Relaxed structures: Cu(111) on HfC(001) (rock salt structure)

The metal film is strained to fit the substrate, and the learned potential PET-MAD placed it. DFT then relaxed the substrate's upper half and the film's two nearest planes, with the rest of the film rigid.

The substrate's slab alone (24 C and 24 Hf atoms), relaxed in r2SCAN+rVV10:
48
Lattice="3.2741 6.5481 0 -6.5481 6.5481 0 0 0 26.4727" pbc="T T F"
C -1.637 1.636 5.5
C -4.911 4.911 5.5
C -1.637 4.911 5.5
C 1.637 4.911 5.5
C -4.911 8.185 5.5
C -1.637 8.185 5.5
Hf 0 0 5.581
Hf -3.274 3.274 5.581
Hf 0 3.274 5.581
Hf -3.274 6.548 5.581
Hf 0 6.548 5.581
Hf -3.274 9.822 5.581
C 0 0 7.819
Hf -1.637 1.637 7.819
C -3.274 3.274 7.819
C 0 3.274 7.819
Hf -4.911 4.911 7.819
Hf -1.637 4.911 7.819
Hf 1.637 4.911 7.819
C -3.274 6.548 7.819
C 0 6.548 7.819
Hf -4.911 8.185 7.819
Hf -1.637 8.185 7.819
C -3.274 9.822 7.819
Hf 0 0 10.108
C -1.637 1.637 10.131
Hf -3.274 3.274 10.108
Hf 0 3.274 10.108
C -4.911 4.911 10.131
C -1.637 4.911 10.131
C 1.637 4.911 10.131
Hf -3.274 6.548 10.108
Hf 0 6.548 10.108
C -4.911 8.185 10.131
C -1.637 8.185 10.131
Hf -3.274 9.822 10.108
C 0 0 12.437
Hf -1.637 1.637 12.359
C -3.274 3.274 12.437
C 0 3.274 12.437
Hf -4.911 4.911 12.359
Hf -1.637 4.911 12.359
Hf 1.637 4.911 12.359
C -3.274 6.548 12.437
C 0 6.548 12.437
Hf -4.911 8.185 12.359
Hf -1.637 8.185 12.359
C -3.274 9.822 12.437

The strained film alone (48 Cu atoms), relaxed in r2SCAN+rVV10:
48
Lattice="3.2741 6.5481 0 -6.5481 6.5481 0 0 0 26.4727" pbc="T T F"
Cu -0.613 0.824 14.688
Cu -1.978 3.007 14.688
Cu 0.478 3.007 14.688
Cu -3.342 5.189 14.688
Cu -0.886 5.189 14.688
Cu 1.569 5.189 14.688
Cu -4.706 7.372 14.688
Cu -2.25 7.372 14.688
Cu 0.205 7.372 14.688
Cu -3.615 9.555 14.688
Cu -1.159 9.555 14.688
Cu -2.523 11.737 14.688
Cu -0.79 2.236 16.748
Cu -2.154 4.419 16.748
Cu 0.302 4.419 16.748
Cu -5.974 6.602 16.748
Cu -3.518 6.602 16.748
Cu -1.063 6.602 16.748
Cu 1.393 6.602 16.748
Cu -4.882 8.784 16.748
Cu -2.427 8.784 16.748
Cu 0.029 8.784 16.748
Cu -3.791 10.967 16.748
Cu -1.335 10.967 16.748
Cu 0.405 1.469 18.817
Cu -3.415 3.652 18.817
Cu -0.96 3.652 18.817
Cu 1.496 3.652 18.817
Cu -4.779 5.834 18.817
Cu -2.324 5.834 18.817
Cu 0.132 5.834 18.817
Cu 2.587 5.834 18.817
Cu -3.688 8.017 18.817
Cu -1.232 8.017 18.817
Cu 1.223 8.017 18.817
Cu -2.597 10.2 18.817
Cu -2.142 2.924 20.873
Cu 0.314 2.924 20.873
Cu -3.506 5.107 20.873
Cu -1.051 5.107 20.873
Cu 1.405 5.107 20.873
Cu -4.87 7.289 20.873
Cu -2.415 7.289 20.873
Cu 0.041 7.289 20.873
Cu 2.496 7.289 20.873
Cu -3.779 9.472 20.873
Cu -1.323 9.472 20.873
Cu -2.688 11.655 20.873
